Relaxed structures from a DFT study of these cases:
- bulk wurtzite GaN; stress-free
- bulk NiAs-type WN; stress-free
- a shorted capacitor of wurtzite GaN (0001) between W-ended WN(0001) electrodes; 8 cation planes thick, NiAs-type WN strained to fit the film, single domain

They can include metastable forms, forms that only their symmetry keeps from distorting, and reference structures, such as a clean host or a free molecule. Many lattices were held, and may come from another functional. Learned potentials proposed many of the starting structures, and made any amorphous part.

A periodic stack of film and electrode (24 Ga, 40 N and 20 W atoms), relaxed in r2SCAN+rVV10 with its third lattice vector free:
84
Lattice="0 5.5101 0 -4.7719 2.7551 0 -1.6288 -1.8467 34.972" pbc="T T T"
Ga -1.61 2.744 0.058
Ga -3.197 5.514 0.052
Ga -4.771 8.256 0.054
N -4.806 2.757 2.005
N -1.589 2.764 2.009
N -3.192 5.483 2.005
Ga -1.613 0.918 2.655
Ga -3.198 3.66 2.656
Ga -4.778 6.426 2.656
N -1.602 0.919 4.599
N -3.19 3.668 4.6
N -4.778 6.428 4.599
Ga -4.781 2.754 5.246
Ga -1.598 2.754 5.247
Ga -3.19 5.508 5.246
N -4.773 2.755 7.19
N -1.591 2.756 7.192
N -3.182 5.51 7.19
Ga -1.591 0.917 7.839
Ga -3.183 3.674 7.839
Ga -4.77 6.429 7.839
N -1.592 0.921 9.782
N -3.186 3.68 9.782
N -4.772 6.435 9.782
Ga -4.774 2.761 10.434
Ga -1.593 2.761 10.418
Ga -3.183 5.516 10.433
N -4.777 2.764 12.382
N -1.596 2.763 12.354
N -3.187 5.519 12.38
Ga -1.598 0.941 13.02
Ga -3.172 3.676 13.018
Ga -4.79 6.43 13.017
N -1.603 0.952 14.964
N -3.167 3.669 14.962
N -4.804 6.421 14.961
Ga -4.782 2.762 15.565
Ga -3.193 5.517 15.581
Ga -1.601 2.763 15.755
Ga -4.794 2.743 17.957
Ga -3.207 5.497 17.999
Ga -1.616 2.744 18.38
N -1.592 -0.012 19.237
N -4.013 1.375 19.242
N -4.007 4.104 19.243
W -2.402 1.372 20.577
W -4.793 2.739 20.638
W -2.4 4.112 20.579
W -4.802 5.494 20.584
N -1.607 2.74 21.922
N -1.613 -0.015 22.04
N -3.992 1.364 22.038
N -3.993 4.115 22.037
W -2.375 1.406 23.53
W -4.806 2.738 23.537
W -2.376 4.073 23.532
W -4.816 5.492 23.544
N -3.204 -0.016 24.913
N -5.602 1.352 25.029
N -3.203 2.738 25.026
N -5.601 4.124 25.031
W -2.45 1.298 26.482
W -4.795 2.735 26.464
W -2.454 4.176 26.482
W -4.741 5.496 26.481
N -1.608 2.738 27.885
N -1.613 -0.017 27.986
N -3.995 1.363 27.991
N -3.996 4.115 27.989
W -2.4 1.395 29.425
W -4.809 2.74 29.399
W -2.396 4.079 29.423
W -4.834 5.494 29.429
N -3.221 -0.014 30.916
N -5.611 1.352 30.966
N -3.222 2.739 30.992
N -5.606 4.122 30.966
W -2.41 1.345 32.356
W -4.812 2.735 32.351
W -2.414 4.14 32.359
W -4.809 5.494 32.378
N -3.229 2.739 34.173
N -1.645 -0.015 34.258
N -4.818 5.494 34.542
